Relaxed structures: amorphous Si76Y17Al7 oxynitride with 62% N

A learned potential made each cell by melting and quenching, and DFT then relaxed it at 0 K.

A cell of the glass, with its volume free (Al3N36O23Si31Y7), relaxed in r2SCAN+rVV10:
100
Lattice="10.6147 0 0 0 10.6147 0 0 0 10.6147" pbc="T T T"
Si 8.234 0.611 0.441
Y 1.205 10.419 0.383
Si 9.537 8.597 0.557
O 3.35 5.413 0.692
N 5.252 9.396 0.72
O 9.045 1.934 0.832
N 7.89 4.555 0.901
Si 6.318 3.863 1.003
N 3.339 0.765 1.121
N 8.048 8.045 1.213
O 6.262 2.243 1.373
N 0.994 1.994 1.471
O 2.597 8.903 1.478
Si 6.658 9.065 1.573
Si 3.908 9.887 1.697
O 10.144 6.162 2.003
O 10.313 9.252 1.95
N 7.648 10.577 1.991
Si 10.089 2.169 2.112
Si 3.6 4.691 2.119
Si 2.474 1.772 2.21
O 5.372 4.842 2.221
Si 9 5.041 2.225
O 3.453 3.105 2.364
Y 1.404 7.316 2.469
Al 6.786 1.56 2.94
N 9.543 3.575 2.939
Si 7.875 7.531 2.922
N 6.278 8.098 2.919
Si 9.178 9.971 3.041
O 2.494 5.341 3.095
N 9.923 0.883 3.328
N 7.872 5.849 3.327
N 4.48 10.104 3.333
Si 6.405 4.939 3.634
N 6.752 3.303 3.715
N 2.224 0.982 3.801
N 3.702 7.567 3.935
N 8.788 8.578 3.949
Si 5.056 8.553 3.965
Si 0.602 1.164 4.512
Si 3.482 0.139 4.6
Si 9.865 3.657 4.649
N 7.06 0.987 4.664
O 5.553 5.608 4.773
O 10.338 5.206 4.89
N 0.644 2.783 4.982
N 0.993 7.778 4.967
Y 1.91 4.687 5.106
Si 2.735 7.849 5.218
Si 7.07 2.648 5.251
O 5.756 9.082 5.401
Y 9.329 7.005 5.555
N 2.707 9.572 5.609
N 0.048 0.029 5.738
Si 6.225 0.012 5.757
N 4.556 0.825 5.846
N 8.605 3.22 5.791
Si 0.996 9.244 6.022
N 3.445 3.718 6.34
N 6.075 3.07 6.529
O 3.15 6.766 6.467
Si 4.545 2.377 6.65
Al 9.214 0.516 6.812
Y 5.488 5.257 6.82
O 7.226 6.656 6.97
N 7.412 0.031 7.078
Si 8.972 3.388 7.468
O 9.981 4.694 7.457
N 1.277 8.876 7.625
N 9.422 7.902 7.684
Y 3.111 10.309 7.801
N 9.763 1.921 7.927
Si 3.072 3.652 8.044
Si 2.8 6.741 8.113
Si 7.945 7.365 8.247
N 3.931 2.193 8.274
N 1.178 6.37 8.438
Si 0.703 1.97 8.576
N 1.441 3.524 8.585
N 3.672 5.259 8.566
Si 0.272 7.922 8.576
Si 6.719 10.217 8.561
O 7.951 3.809 8.702
Si 0.426 4.902 8.706
O 3.518 8.031 8.8
N 5.081 10.175 8.756
O 7.039 8.604 8.963
N 1.509 0.677 9.058
O 8.065 6.316 9.467
Al 5.057 8.455 9.68
O 7.169 0.695 9.815
Si 8.447 4.828 9.918
O 10.087 4.722 10.017
Si 4.51 5.374 10.082
O 5.349 6.741 10.073
Y 4.906 1.507 10.189
N 5.358 3.937 10.279
N 0.218 8.126 10.273
O 9.263 10.119 10.467

A cell of the glass, with its volume free (Al3N38O22Si32Y7), relaxed in r2SCAN+rVV10:
102
Lattice="10.6119 0 0 0 10.6119 0 0 0 10.6119" pbc="T T T"
Al 4.274 7.004 0.015
N 7.437 8.153 0.016
Si 8.905 5.17 0.099
Si 0.207 1.803 0.207
N 6.206 1.763 0.5
N 7.401 4.348 0.583
Si 5.673 4.801 0.712
Y 0.979 7.293 0.825
O 3.409 8.428 0.914
O 0.771 3.128 0.977
N 3.551 1.183 1.31
N 5.45 6.394 1.307
N 5.806 9.396 1.323
O 0.34 0.689 1.393
O 9.796 4.937 1.534
N 8.639 10.014 1.519
Si 7.494 8.787 1.628
Si 5.002 2.02 1.716
N 5.022 3.728 2.04
Si 4.383 8.868 2.135
Si 0.21 3.916 2.263
N 0.562 8.927 2.301
Si 10.121 10.186 2.275
Si 6.142 6.787 2.762
N 7.687 7.532 2.813
Si 3.249 0.817 2.932
N 2.275 7.133 2.944
N 3.311 9.727 3.211
O 10.143 2.815 3.29
O 1.209 4.689 3.269
O 5.065 7.933 3.382
Si 1.823 8.689 3.387
N 4.882 1.311 3.478
O 1.886 1.447 3.613
Si 4.929 4.376 3.712
O 6.217 5.461 3.655
N 9.927 0.179 4.009
Si 2.247 5.856 3.962
Si 0.332 1.608 4.104
N 7.306 9.601 4.377
N 7.544 1.798 4.493
N 3.536 4.914 4.517
Si 8.032 8.059 4.459
Si 5.892 1.963 4.744
Si 8.247 0.33 4.798
N 1.381 9.242 4.949
Y 5.141 9.703 4.899
N 5.656 3.563 5.025
Y 8.019 4.021 5.101
N 9.627 8.056 5.144
O 7.221 7.005 5.425
N 1.498 6.272 5.505
O 0.408 2.036 5.642
Si 10.352 9.607 5.575
O 9.729 5.322 5.697
Si 10.461 6.746 5.922
Y 1.503 3.944 6.05
O 5.433 1.221 6.19
O 3.324 0.096 6.276
Si 2.194 9.541 6.379
N 8.859 10.464 6.373
O 8.72 2.927 6.94
Y 4.797 4.502 6.938
Si 7.034 6.584 7.008
N 3.157 8.228 6.993
O 5.819 9.252 6.977
Si 2.114 6.791 7.073
Si 4.094 1.247 7.208
N 7.122 4.921 7.167
O 5.355 6.754 7.154
N 0.732 9.985 7.181
N 3.148 2.642 7.294
N 0.483 7.327 7.496
Al 7.678 9.528 7.621
Y 10.13 1.435 7.689
Si 4.761 8.2 7.696
N 2.839 5.459 7.795
O 0.721 3.338 7.939
N 7.858 7.666 7.966
Si 7.93 3.761 8.083
Si 0.349 8.825 8.431
Si 2.021 2.674 8.68
N 4.448 0.829 8.811
N 6.912 2.641 8.905
N 9.45 9.321 9.109
O 8.975 4.314 9.255
N 6.952 10.412 9.306
Si 5.968 1.272 9.408
Si 3.212 5.06 9.438
N 4.817 8.354 9.379
N 1.243 1.351 9.502
Si 8.633 7.767 9.494
O 1.416 8.779 9.661
O 2.619 3.621 9.831
N 4.868 5.1 9.794
Si 6.11 9.108 10.193
Y 2.89 10.42 10.233
N 9.586 6.658 10.309
Al 8.612 10.525 10.34
N 9.116 1.762 10.356
O 2.633 6.235 10.424
Si 7.58 2.723 10.552

A cell of the glass, with its volume free (Al3N36O23Si31Y7), relaxed in r2SCAN+rVV10:
100
Lattice="10.5762 0 0 0 10.5762 0 0 0 10.5762" pbc="T T T"
N 5.12 7.764 0.183
O 9.188 1.456 0.284
N 7.755 6.773 0.619
O 1.448 3.272 0.708
N 9.648 8.879 0.74
Al 0.899 9.309 0.659
Al 0.297 4.559 0.783
N 5.921 10.183 0.915
Si 3.544 7.932 1.044
Si 8.825 2.869 1.052
Si 2.688 2.472 1.218
Si 4.142 4.966 1.154
Si 6.246 6.997 1.347
Y 5.601 1.718 1.498
N 5.719 5.426 1.623
N 3.124 6.314 1.623
N 7.292 3.067 1.68
N 3.908 3.442 2.016
O 2.626 1.095 2.077
O 9.944 3.351 2.093
N 0.355 5.856 2.126
N 3.784 8.918 2.404
Si 9.664 9.383 2.44
Si 5.413 9.574 2.449
N 0.738 9.818 2.399
Si 6.796 4.459 2.566
N 6.295 8.033 2.779
Si 1.911 6.067 2.867
N 8.107 5.506 3.019
Si 9.627 6.369 3.084
O 8.695 10.421 3.199
Si 1.61 0.392 3.262
O 9.488 7.986 3.33
N 5.499 0.369 3.43
O 2.238 4.533 3.516
O 0.743 1.58 3.872
Si 3.892 3.807 3.916
N 5.729 4.031 3.898
Si 3.092 8.481 3.914
N 1.9 7.3 4.021
Y 0.17 3.611 4.164
Si 6.021 7.389 4.326
N 2.444 10.002 4.542
N 3.67 2.289 4.739
Si 4.931 1.136 4.818
Si 8.284 5.388 4.761
N 9.919 5.908 4.778
N 4.487 7.87 4.886
Y 8.306 0.876 5.059
N 8.239 3.717 5.132
Si 6.576 3.522 5.338
O 3.736 4.769 5.339
N 7.049 6.531 5.309
O 6.32 1.899 5.367
Y 0.286 7.722 5.692
N 4.566 0.198 6.225
O 10.051 0.684 6.233
O 0.996 2.972 6.186
Si 2.893 10.241 6.181
Al 2.749 2.56 6.345
Si 4.175 7.774 6.61
N 5.994 4.195 6.838
Si 4.344 4.765 6.835
Si 0.522 1.602 7.01
O 8.925 8.318 7.004
N 7.319 10.491 6.977
N 2.108 0.881 7.118
O 5.64 8.449 7.11
N 2.901 8.8 7.113
Si 5.741 10.111 7.247
N 4.317 6.331 7.453
O 0.94 6.782 7.622
Y 7.082 6.808 7.551
N 3.444 3.562 7.71
O 9.89 4.68 7.806
Si 8.356 9.565 7.91
N 8.002 2.666 8.141
Si 6.668 3.557 8.31
N 0.048 2.14 8.601
Si 9.398 3.339 8.616
Si 10.532 5.957 8.583
O 9.537 10.258 8.772
O 5.151 10.114 8.884
O 6.966 5.07 9.121
Y 2.864 10.409 9.131
Y 2.772 6.518 9.154
N 9.144 6.707 9.225
O 5.555 2.8 9.258
Si 3.979 3.314 9.3
N 7.435 8.784 9.302
Si 10.15 0.886 9.666
O 0.89 5.509 9.854
N 3.845 4.75 10.106
Si 8.204 5.524 10.119
Si 5.943 9.236 10.116
O 0.965 0.216 10.212
O 3.447 1.985 10.299
Si 8.637 7.992 10.335
N 9.193 4.102 10.356
N 2.42 8.519 10.471

A cell of the glass, with its volume free (Al3N38O22Si32Y7), relaxed in r2SCAN+rVV10:
102
Lattice="10.5422 0 0 0 10.5422 0 0 0 10.5422" pbc="T T T"
Si 0.308 1.114 0.232
Si 9.16 4.87 0.436
Si 6.183 9.741 0.373
N 4.745 8.787 0.502
O 9.581 0.173 0.625
N 9.345 6.536 0.863
N 1.955 0.718 0.95
Si 4.487 3.196 1.168
Si 8.044 7.586 1.163
N 0.327 2.499 1.331
N 2.784 3.636 1.333
Si 5.567 5.825 1.301
Si 1.95 9.542 1.399
N 8.541 3.772 1.704
O 4.444 1.686 1.769
N 4.071 6.445 1.807
N 6.847 6.679 1.755
Si 1.914 2.204 1.931
N 5.664 4.181 1.886
O 1.261 6.148 1.906
O 0.408 9.21 2.016
N 6.402 10.293 2.004
Si 4.324 8.109 2.098
Si 9.494 10.076 2.131
Al 2.739 5.342 2.354
Si 9.648 2.696 2.514
N 8.51 8.679 2.539
N 2.941 9.042 2.706
Si 5.574 1.037 2.759
Si 7.11 3.771 2.791
N 9.233 0.991 3.038
N 6.804 2.113 3.222
Y 10.398 7.017 3.169
Si 6.931 9.166 3.215
N 5.494 8.253 3.447
O 1.953 2.001 3.576
N 10.148 3.405 4.035
O 2.861 4.789 4.02
O 4.749 0.654 4.059
O 7.629 4.516 4.146
Si 7.931 1.119 4.181
Si 2.451 8.805 4.388
O 0.846 8.584 4.555
N 7.436 10.028 4.674
Si 0.766 2.418 4.763
N 3.251 7.358 4.836
Si 4.97 7.441 4.853
O 5.404 5.872 5.013
Si 2.474 5.833 5.212
O 0.857 6.071 5.2
Al 8.789 3.87 5.338
Y 3.655 1.804 5.383
O 0.25 1.102 5.49
N 8.035 2.063 5.597
N 3.023 9.908 5.687
O 1.805 3.122 5.891
N 8.136 7.515 5.979
Si 7.243 8.975 6.104
N 5.3 3.229 6.177
N 5.545 8.485 6.157
Si 4.975 4.896 6.266
Si 6.529 2.083 6.462
Y 10.483 7.643 6.561
N 3.331 5.356 6.705
Si 4.494 9.709 6.682
N 5.438 0.631 6.877
N 8.815 5.039 7.001
Si 7.618 6.286 7.09
Si 2.085 10.115 7.144
O 0.58 9.652 7.218
Y 9.567 0.932 7.308
O 2.237 1.208 7.33
Si 1.464 2.745 7.543
N 10.339 3.054 7.521
N 6.022 5.452 7.495
N 7.692 9.743 7.705
O 1.554 7.04 7.875
N 7.305 1.957 8.026
Si 2.924 6.227 8.157
N 3.464 9.681 8.194
Si 6.55 0.451 8.279
Si 9.586 4.273 8.411
N 7.261 7.141 8.563
N 4.205 7.28 8.68
N 2.405 3.091 8.849
Si 5.709 6.546 8.821
O 9.688 8.047 8.762
Si 8.15 8.509 8.944
Y 6.318 3.665 8.995
O 0.34 1.065 9.206
Y 3.417 1.197 9.471
O 8.263 4.391 9.579
N 5.762 0.279 9.708
O 2.55 5.659 9.662
Si 3.647 8.595 9.67
N 0.015 4.674 9.883
Al 1.817 4.152 10.144
Y 0.672 7.05 10.118
O 4.735 2.912 10.151
O 5.619 5.57 10.155
N 2.154 8.724 10.474
N 7.626 8.841 10.528

A cell of the glass, with its volume free (Al3N36O23Si31Y7), relaxed in r2SCAN+rVV10:
100
Lattice="10.5531 0 0 0 10.5531 0 0 0 10.5531" pbc="T T T"
Al 3.712 0.162 0.039
O 7.376 6.142 0
O 2.612 1.927 0.055
N 1.704 7.685 0.144
O 0.009 1.841 0.261
N 7.326 9.716 0.537
N 2.011 10.316 0.667
O 10.088 9.466 0.79
Si 1.324 1.262 0.95
N 4.247 6.882 0.922
Si 1.102 8.973 0.994
O 5.849 4.484 1.187
O 5.054 0.494 1.296
N 7.644 1.922 1.3
O 10.204 6.471 1.366
N 2.796 4.146 1.527
Si 7.166 5.502 1.464
Si 6.801 0.363 1.626
N 8.51 4.499 1.826
Y 1.912 6.271 1.823
Si 4.479 4.136 2.092
Si 5.044 6.97 2.443
N 1.286 1.844 2.514
Si 9.682 5.493 2.546
N 6.795 6.76 2.551
Si 7.938 3.091 2.696
O 0.478 4.577 2.742
N 1.689 8.448 2.693
Si 1.659 3.425 2.77
Si 4.734 0.936 2.92
N 4.404 2.616 2.87
O 3.358 0.006 2.974
N 4.547 5.455 3.209
N 6.342 0.525 3.368
Si 3.235 9 3.352
N 4.682 8.247 3.469
N 6.783 3.742 3.752
O 8.943 2.556 3.945
N 9.122 6.302 3.952
Si 7.61 7.095 4.064
N 2.268 3.611 4.335
Y 1.491 0.725 4.414
Si 3.774 2.896 4.448
Si 5.752 4.926 4.38
Si 1.219 8.132 4.365
O 0.009 9.236 4.548
N 7.817 8.672 4.713
N 1.123 6.55 4.861
O 2.549 9.005 4.897
N 3.98 1.298 5.007
Y 6.482 1.988 5.212
N 6.515 6.273 5.215
N 4.81 3.875 5.368
Si 10.034 6.209 5.43
O 0.269 1.959 5.541
Si 9.614 2.991 5.477
Al 1.552 4.793 5.546
Y 5.736 8.924 5.491
Si 9.227 9.029 5.578
N 10.24 4.55 5.773
N 9.654 7.604 6.457
N 9.604 10.388 6.637
O 2.118 0.481 6.688
Si 3.741 0.917 6.663
N 8.388 2.522 6.743
O 6.999 0.212 6.857
Si 4.159 4.156 6.948
Si 6.601 6.14 6.997
O 4.556 10.114 7.026
N 2.56 4.778 7.06
Si 0.645 0.166 7.408
Si 8.431 0.815 7.419
N 4.285 2.396 7.429
N 5.296 5.211 7.523
O 6.325 7.745 7.477
N 7.916 5.355 7.785
Si 10.393 7.93 8.007
O 0.874 9.22 8.037
Si 7.949 3.695 8.065
O 0.444 1.473 8.269
N 0.509 6.454 8.39
Si 1.911 5.534 8.471
Y 6.07 9.654 8.752
Si 5.059 2.443 8.964
N 6.741 2.797 9.018
O 3.254 6.447 9.078
N 8.421 0.584 9.204
O 9.164 8.392 9.157
O 4.875 0.886 9.439
Al 0.228 2.781 9.36
N 9.063 3.418 9.398
N 1.435 4.233 9.605
Y 5.4 5.574 9.666
N 4.28 3.677 9.804
Y 9.431 5.723 9.811
O 4.088 9.048 9.828
Si 8.021 2.143 10.096
Si 3.305 7.657 10.252
Si 8.827 9.662 10.279
Si 2.769 3.56 10.434

A cell of the glass, with its volume free (Al2N37O22Si32Y7), relaxed in r2SCAN+rVV10:
100
Lattice="10.5634 0 0 0 10.5634 0 0 0 10.5634" pbc="T T T"
Si 2.591 6.53 0.037
Si 3.854 2.646 0.077
N 5.564 2.932 0.16
O 5.612 10.473 0.218
Si 9.448 0.066 0.457
Y 0.718 3.246 0.539
N 9.197 6.014 0.543
O 1.191 7.306 0.587
O 9.341 1.82 0.718
N 0.602 10.406 0.73
O 5.99 7.571 0.783
Si 4.072 10.154 0.774
N 7.945 3.992 1.148
N 3.097 3.525 1.417
N 3.628 6.302 1.381
N 3.745 1.11 1.504
Si 6.425 3.287 1.577
Si 4.827 7.548 1.895
Si 8.991 5.099 2.008
N 3.984 9.038 2.046
N 8.757 10.523 2.006
Si 8.501 1.644 2.222
Si 3.866 4.843 2.211
N 10.495 4.395 2.378
N 6.857 1.923 2.494
Si 2.909 2.144 2.527
N 5.533 4.467 2.502
Y 1.282 8.87 2.528
O 1.263 2.137 2.636
N 9.678 8.177 3.086
N 8.083 5.837 3.202
Y 5.403 0.413 3.256
Si 8.562 9.478 3.266
N 5.495 6.98 3.398
Si 0.236 3.189 3.494
N 6.861 9.411 3.52
O 2.976 4.909 3.578
Si 6.404 5.517 3.577
N 9.392 2.207 3.686
Si 8.985 6.996 4.098
N 3.493 2.283 4.183
Si 6.203 8.143 4.428
Si 2.886 3.846 4.791
N 1.943 7.742 4.839
N 9.164 10.203 4.833
N 2.74 10.29 4.846
N 1.131 3.568 4.97
Si 9.057 1.317 5.103
N 6.54 5.116 5.189
N 9.964 6.314 5.27
N 7.766 7.708 5.252
Si 3.491 1.085 5.503
N 4.932 8.582 5.543
Si 0.938 6.685 5.638
Si 3.157 8.749 5.563
O 7.69 1.7 5.847
Si 8.461 9.145 6.039
N 5.131 0.758 6.054
N 3.769 4.332 6.081
O 10.27 1.712 6.218
Si 5.426 4.61 6.298
Si 0.31 3.237 6.415
Si 5.503 9.691 6.715
O 7.123 9.83 6.677
Y 0.873 10.17 6.681
Si 6.378 1.773 6.793
Y 8.102 5.816 6.761
O 2.704 1.551 6.92
O 9.775 4.26 7.009
O 1.376 5.907 6.986
N 6.17 3.364 7.161
N 2.825 8.951 7.239
N 9.594 9.033 7.262
O 5.422 5.819 7.507
O 1.334 3.409 7.776
Y 3.275 5.483 7.935
Si 2.662 2.467 8.306
O 6.373 1.294 8.444
Al 0.328 4.967 8.371
N 5.341 9.331 8.422
O 7.809 7.588 8.453
O 0.756 0.259 8.633
Si 3.601 8.843 8.725
O 10.312 6.524 8.821
Si 8.827 8.851 8.765
N 3.933 3.409 8.927
Al 5.874 3.347 8.965
O 7.253 4.806 9.197
Y 6.022 6.931 9.389
N 3.574 7.246 9.396
Si 6.445 10.453 9.386
O 9.85 3.98 9.56
N 8.145 10.209 9.651
O 1.849 5.198 9.842
N 2.306 1.871 9.891
Si 1.605 0.232 9.993
N 3.056 9.868 9.984
O 9.756 8.545 10.11
Si 8.502 4.662 10.244
Si 10.279 7.042 10.349
